Relaxed point defects in SiC (P63mc)

Each is one defect in a periodic cell, named by the atoms that it adds and removes. Nearby atoms may have rearranged, and its site needn't be the most stable one. Unless it was free, the lattice is the bulk crystal's, which may come from another functional.

One interstitial H atom (C78HSi78, charge +1), relaxed in r2SCAN+rVV10:
157
Lattice="10.7535 2.6608 5.0439 6.1449 5.3216 -10.0878 -1.5362 7.9824 10.0878" pbc="T T T"
H 6.254 5.966 -8.453
Si 7.804 6.199 -7.5
C 4.599 6.213 -5.658
C 10.758 6.21 -5.667
C 7.689 6.212 -5.649
Si 4.605 4.428 -5.035
Si 6.141 7.095 -5.036
Si 9.235 7.105 -5.027
Si 12.293 7.099 -5.041
C 6.144 7.096 -3.151
C 7.678 9.756 -3.15
C 13.798 9.766 -3.151
C 4.607 4.437 -3.147
C 7.682 4.433 -3.145
C 9.218 7.098 -3.142
C 12.288 7.096 -3.146
C 15.359 7.108 -3.143
C 10.746 9.76 -3.147
Si 3.072 3.549 -2.523
Si 6.143 3.548 -2.519
Si 4.607 6.21 -2.52
Si 7.681 6.208 -2.519
Si 10.752 6.206 -2.518
Si 13.818 6.203 -2.518
Si 6.144 8.872 -2.52
Si 9.213 8.873 -2.518
Si 12.267 8.868 -2.517
Si 15.261 8.863 -2.479
C 1.536 0.897 -0.629
C 3.073 3.552 -0.626
C 6.142 3.551 -0.627
C 4.608 6.212 -0.628
C 7.678 6.211 -0.628
C 10.752 6.211 -0.624
C 13.825 6.209 -0.625
C 6.144 8.873 -0.627
C 9.213 8.874 -0.626
C 12.284 8.873 -0.624
C 4.61 11.536 -0.622
C 7.682 11.535 -0.627
C 10.751 11.533 -0.625
C 13.821 11.533 -0.625
Si 3.078 1.781 -0.008
Si 1.542 4.443 -0.009
Si 4.61 4.44 0.001
Si 7.678 4.437 -0.003
Si 10.752 4.435 -0.005
Si 3.075 7.099 0
Si 6.143 7.099 0
Si 9.213 7.099 -0.004
Si 12.288 7.097 -0.001
Si 4.609 9.759 0.002
Si 7.679 9.759 0.001
Si 10.747 9.76 0.004
Si 13.811 9.765 0.013
Si 6.151 12.419 -0.009
Si 9.218 12.421 0.001
C -0.017 1.728 1.858
C 3.1 1.787 1.894
C 1.535 4.417 1.892
C 4.612 4.439 1.896
C 7.68 4.438 1.892
C 10.754 4.437 1.893
C 3.075 7.093 1.895
C 6.146 7.1 1.895
C 9.215 7.1 1.891
C 12.293 7.1 1.893
C 4.61 9.762 1.898
C 7.681 9.76 1.896
C 10.754 9.757 1.898
C 13.825 9.76 1.9
C 6.151 12.432 1.904
C 9.222 12.419 1.898
C 12.291 12.419 1.898
C 15.364 12.418 1.895
Si 9.212 3.549 2.507
Si 3.088 3.559 2.529
Si 6.148 3.552 2.521
Si 1.538 6.211 2.523
Si 4.613 6.213 2.523
Si 7.68 6.212 2.517
Si 10.753 6.219 2.5
Si 3.072 8.87 2.524
Si 6.147 8.871 2.524
Si 9.218 8.872 2.521
Si 12.29 8.872 2.524
Si 4.608 11.526 2.537
Si 7.694 11.524 2.527
Si 10.759 11.529 2.526
Si 13.826 11.534 2.526
Si 9.244 14.189 2.527
Si 12.295 14.192 2.522
C 0 3.537 4.406
C 3.077 3.55 4.42
C 6.145 3.55 4.417
C 9.211 3.555 4.409
C 1.537 6.206 4.416
C 4.611 6.212 4.417
C 7.681 6.213 4.415
C 10.753 6.234 4.399
C 3.073 8.87 4.418
C 6.145 8.872 4.418
C 9.217 8.872 4.418
C 12.292 8.873 4.419
C 4.608 11.533 4.425
C 7.683 11.531 4.42
C 10.756 11.531 4.42
C 13.828 11.535 4.42
C 12.291 14.194 4.419
Si 10.745 4.47 4.944
Si 1.542 4.435 5.046
Si 4.612 4.441 5.047
Si 7.674 4.442 5.037
Si 3.075 7.095 5.044
Si 6.144 7.099 5.045
Si 9.212 7.102 5.035
Si 1.537 9.754 5.044
Si 4.609 9.753 5.048
Si 7.682 9.754 5.045
Si 10.755 9.756 5.044
Si 9.222 12.416 5.047
Si 12.291 12.417 5.046
Si 13.822 15.08 5.037
Si 6.149 12.406 5.056
C 0.001 7.097 6.938
C 3.072 7.097 6.939
C 6.144 7.098 6.94
C 9.228 7.07 6.935
C 7.684 9.749 6.94
C 1.538 9.758 6.939
C 4.609 9.758 6.941
C 10.755 9.751 6.939
C 9.218 12.415 6.94
C 12.29 12.417 6.941
Si 1.537 6.211 7.563
Si 4.606 6.212 7.568
Si 7.67 6.214 7.572
Si 10.764 6.23 7.578
Si 0.004 8.872 7.554
Si 3.073 8.871 7.565
Si 6.143 8.871 7.567
Si 9.221 8.867 7.567
Si 7.684 11.527 7.568
Si 10.753 11.529 7.568
C 3.071 8.873 9.462
C 6.141 8.872 9.462
C 9.217 8.866 9.46
C 7.679 11.531 9.462
C 10.754 11.529 9.463
Si 6.139 7.101 10.091
Si 9.21 7.096 10.089
Si 4.609 9.761 10.087
Si 7.679 9.756 10.085
Si 10.754 9.754 10.086
C 4.617 9.761 11.983
C 7.684 9.756 11.981
Si 9.219 8.873 12.608

One interstitial H atom (C78HSi78, charge -1), relaxed in r2SCAN+rVV10:
157
Lattice="10.7535 2.6608 5.0439 6.1449 5.3216 -10.0878 -1.5362 7.9824 10.0878" pbc="T T T"
Si 7.681 6.325 -7.536
C 4.608 6.208 -5.675
C 10.752 6.209 -5.674
C 7.68 6.192 -5.639
Si 4.609 4.437 -5.045
Si 6.145 7.096 -5.032
Si 9.215 7.097 -5.033
Si 12.286 7.096 -5.047
C 15.356 7.09 -3.15
C 13.818 9.755 -3.15
C 4.61 4.435 -3.15
C 7.682 4.427 -3.137
C 6.143 7.094 -3.135
C 9.219 7.095 -3.136
C 12.288 7.096 -3.148
C 7.681 9.761 -3.136
C 10.756 9.758 -3.139
Si 3.075 3.548 -2.522
Si 6.144 3.547 -2.516
Si 4.609 6.207 -2.514
Si 7.681 6.206 -2.517
Si 10.753 6.21 -2.519
Si 13.826 6.208 -2.525
Si 6.145 8.871 -2.516
Si 9.217 8.872 -2.517
Si 12.29 8.872 -2.521
Si 15.356 8.867 -2.534
C 1.536 0.889 -0.635
C 3.071 3.549 -0.635
C 6.141 3.548 -0.622
C 4.607 6.206 -0.619
C 7.681 6.208 -0.621
C 10.754 6.209 -0.625
C 13.825 6.209 -0.629
C 6.144 8.871 -0.619
C 9.217 8.87 -0.621
C 12.29 8.869 -0.625
C 4.611 11.536 -0.621
C 7.679 11.535 -0.62
C 10.756 11.53 -0.626
C 13.827 11.53 -0.625
Si 3.083 1.769 -0.014
Si 4.599 4.429 0.023
Si 7.678 4.434 0.003
Si 10.754 4.435 0.002
Si 3.072 7.098 0.002
Si 6.143 7.094 0.006
Si 9.217 7.096 0.003
Si 12.291 7.096 0.001
Si 4.61 9.762 0.005
Si 7.681 9.76 0.006
Si 10.754 9.757 0.002
Si 13.83 9.757 -0.001
Si 6.146 12.43 0.023
Si 9.22 12.418 0.001
C -0.049 1.746 1.845
C 3.121 1.747 1.846
C 1.538 4.493 1.846
C 4.58 4.42 1.91
C 7.674 4.435 1.895
C 10.752 4.435 1.893
C 3.076 7.108 1.895
C 6.142 7.093 1.9
C 9.216 7.097 1.896
C 12.291 7.097 1.893
C 4.611 9.766 1.899
C 7.68 9.761 1.901
C 10.753 9.755 1.895
C 13.83 9.757 1.895
C 9.222 12.411 1.895
C 12.291 12.416 1.896
C 15.36 12.422 1.908
C 6.144 12.451 1.911
Si 9.209 3.547 2.516
Si 6.123 3.552 2.519
Si 1.537 6.218 2.511
Si 4.6 6.191 2.521
Si 7.68 6.209 2.526
Si 10.753 6.21 2.523
Si 3.077 8.875 2.521
Si 6.143 8.871 2.523
Si 9.216 8.871 2.526
Si 12.291 8.875 2.516
Si 7.668 11.548 2.522
Si 10.752 11.53 2.521
Si 13.827 11.533 2.525
Si 4.622 11.551 2.52
Si 9.223 14.189 2.51
Si 12.292 14.193 2.519
Si 2.973 3.493 2.552
H 1.535 2.663 3.136
C 6.142 3.548 4.418
C 9.207 3.544 4.401
C -0.015 3.557 4.45
C 3.086 3.558 4.449
C 1.537 6.212 4.413
C 4.609 6.212 4.42
C 7.683 6.21 4.422
C 10.753 6.21 4.409
C 3.072 8.872 4.417
C 6.145 8.872 4.419
C 9.218 8.868 4.421
C 12.289 8.883 4.401
C 4.606 11.53 4.419
C 7.681 11.53 4.421
C 10.752 11.534 4.416
C 13.826 11.535 4.42
C 12.288 14.191 4.415
Si 7.678 4.433 5.041
Si 10.743 4.43 5.029
Si 3.072 7.095 5.041
Si 6.145 7.096 5.044
Si 12.289 7.108 5.03
Si 1.536 9.757 5.043
Si 4.608 9.759 5.042
Si 7.683 9.757 5.046
Si 10.753 9.759 5.043
Si 9.214 12.42 5.042
Si 12.288 12.418 5.044
Si 13.824 15.08 5.043
Si 1.535 4.435 5.055
Si 4.612 4.439 5.052
Si 9.226 7.091 5.064
Si 6.143 12.411 5.054
C 0.003 7.096 6.938
C 3.076 7.092 6.937
C 6.152 7.095 6.941
C 1.539 9.756 6.936
C 4.612 9.757 6.937
C 7.688 9.752 6.942
C 10.75 9.766 6.938
C 9.215 12.42 6.94
C 12.287 12.417 6.939
C 9.247 7.079 6.952
Si 1.537 6.212 7.573
Si 4.615 6.209 7.567
Si 7.704 6.211 7.563
Si 10.854 6.152 7.596
Si 9.228 8.849 7.564
Si 0.001 8.869 7.566
Si 3.078 8.866 7.559
Si 6.15 8.868 7.564
Si 7.683 11.526 7.569
Si 10.75 11.531 7.564
C 3.082 8.864 9.444
C 6.149 8.869 9.46
C 9.219 8.872 9.463
C 7.682 11.531 9.464
C 10.753 11.532 9.46
Si 6.148 7.094 10.087
Si 9.214 7.099 10.098
Si 4.61 9.754 10.086
Si 7.686 9.755 10.087
Si 10.756 9.755 10.086
C 4.618 9.755 11.981
C 7.685 9.755 11.981
Si 9.22 8.874 12.616

One interstitial H atom (C78HSi78, atomic moments summing to 0.6 μB), relaxed in r2SCAN+rVV10:
157
Lattice="10.7535 2.6608 5.0439 6.1449 5.3216 -10.0878 -1.5362 7.9824 10.0878" pbc="T T T"
Si 7.683 6.222 -7.568
C 4.606 6.21 -5.672
C 7.68 6.202 -5.659
C 10.754 6.209 -5.669
Si 4.607 4.435 -5.045
Si 6.138 7.093 -5.032
Si 9.222 7.093 -5.032
Si 12.291 7.095 -5.044
C 4.609 4.436 -3.15
C 7.68 4.433 -3.145
C 6.142 7.095 -3.142
C 9.218 7.095 -3.142
C 12.289 7.096 -3.148
C 15.361 7.094 -3.148
C 7.679 9.759 -3.142
C 10.753 9.758 -3.146
C 13.823 9.756 -3.149
Si 3.073 3.549 -2.525
Si 6.143 3.547 -2.521
Si 4.606 6.208 -2.518
Si 7.68 6.208 -2.52
Si 10.754 6.21 -2.519
Si 13.825 6.208 -2.523
Si 6.143 8.871 -2.519
Si 9.216 8.871 -2.52
Si 12.288 8.87 -2.521
Si 15.359 8.868 -2.526
C 1.536 0.887 -0.631
C 3.072 3.549 -0.631
C 6.143 3.548 -0.626
C 4.606 6.208 -0.624
C 7.679 6.209 -0.626
C 10.752 6.209 -0.625
C 13.825 6.209 -0.627
C 6.143 8.87 -0.625
C 9.215 8.87 -0.626
C 12.287 8.869 -0.627
C 4.609 11.532 -0.626
C 7.68 11.532 -0.624
C 10.751 11.531 -0.627
C 13.822 11.531 -0.628
Si 3.074 1.773 -0.011
Si 4.607 4.434 0.003
Si 7.678 4.436 0
Si 10.752 4.435 0
Si 3.071 7.096 0.002
Si 6.143 7.096 0.001
Si 9.215 7.096 0
Si 12.289 7.096 0
Si 4.608 9.758 0.001
Si 7.68 9.757 0.001
Si 10.751 9.757 0
Si 13.823 9.757 -0.001
Si 6.144 12.419 0.003
Si 9.217 12.418 0.001
C -0.015 1.764 1.875
C 3.092 1.763 1.875
C 4.611 4.434 1.897
C 7.68 4.435 1.894
C 10.753 4.434 1.894
C 1.538 4.455 1.875
C 3.074 7.099 1.897
C 6.145 7.096 1.896
C 9.217 7.096 1.894
C 12.29 7.096 1.894
C 4.609 9.758 1.896
C 7.682 9.756 1.896
C 10.754 9.756 1.894
C 13.827 9.757 1.894
C 6.147 12.417 1.897
C 9.221 12.415 1.896
C 12.29 12.417 1.895
C 15.36 12.419 1.897
Si 3.062 3.541 2.519
Si 6.145 3.547 2.522
Si 9.215 3.547 2.518
Si 1.536 6.214 2.519
Si 4.608 6.207 2.521
Si 7.681 6.209 2.521
Si 10.753 6.209 2.519
Si 3.073 8.872 2.522
Si 6.145 8.87 2.521
Si 9.218 8.87 2.522
Si 12.29 8.872 2.518
Si 4.611 11.533 2.521
Si 7.682 11.531 2.523
Si 10.755 11.529 2.523
Si 13.825 11.531 2.524
Si 9.223 14.188 2.521
Si 12.292 14.191 2.522
H 1.535 2.662 3.271
C 6.146 3.548 4.418
C 9.215 3.546 4.411
C -0.008 3.552 4.429
C 3.077 3.553 4.429
C 1.534 6.21 4.416
C 4.608 6.211 4.417
C 7.681 6.208 4.417
C 10.753 6.209 4.412
C 3.071 8.87 4.417
C 6.144 8.871 4.417
C 9.218 8.869 4.417
C 12.29 8.873 4.411
C 4.607 11.531 4.417
C 7.682 11.529 4.419
C 10.753 11.53 4.418
C 13.825 11.531 4.419
C 12.29 14.191 4.418
Si 4.616 4.44 5.047
Si 7.683 4.434 5.043
Si 10.75 4.433 5.033
Si 3.071 7.096 5.043
Si 6.146 7.097 5.043
Si 9.218 7.094 5.044
Si 12.289 7.1 5.034
Si 1.535 9.757 5.043
Si 4.608 9.757 5.042
Si 7.682 9.754 5.043
Si 10.754 9.756 5.043
Si 6.144 12.407 5.048
Si 9.218 12.417 5.045
Si 12.289 12.417 5.045
Si 13.826 15.078 5.044
Si 1.534 4.441 5.055
C 0 7.095 6.938
C 3.072 7.094 6.938
C 6.145 7.096 6.938
C 9.218 7.095 6.938
C 1.537 9.756 6.938
C 4.609 9.757 6.937
C 7.681 9.757 6.939
C 10.752 9.759 6.939
C 9.216 12.419 6.94
C 12.288 12.417 6.94
Si 1.536 6.211 7.57
Si 4.609 6.211 7.566
Si 7.683 6.21 7.564
Si 10.766 6.202 7.562
Si 0 8.869 7.563
Si 3.074 8.868 7.562
Si 6.145 8.87 7.565
Si 9.218 8.867 7.563
Si 7.681 11.53 7.567
Si 10.752 11.531 7.565
C 3.074 8.868 9.455
C 6.144 8.87 9.46
C 9.215 8.872 9.459
C 7.679 11.532 9.462
C 10.752 11.532 9.461
Si 6.142 7.096 10.087
Si 9.207 7.101 10.091
Si 4.607 9.755 10.087
Si 7.68 9.757 10.086
Si 10.751 9.758 10.087
C 4.613 9.755 11.983
C 7.682 9.755 11.981
Si 9.217 8.871 12.611
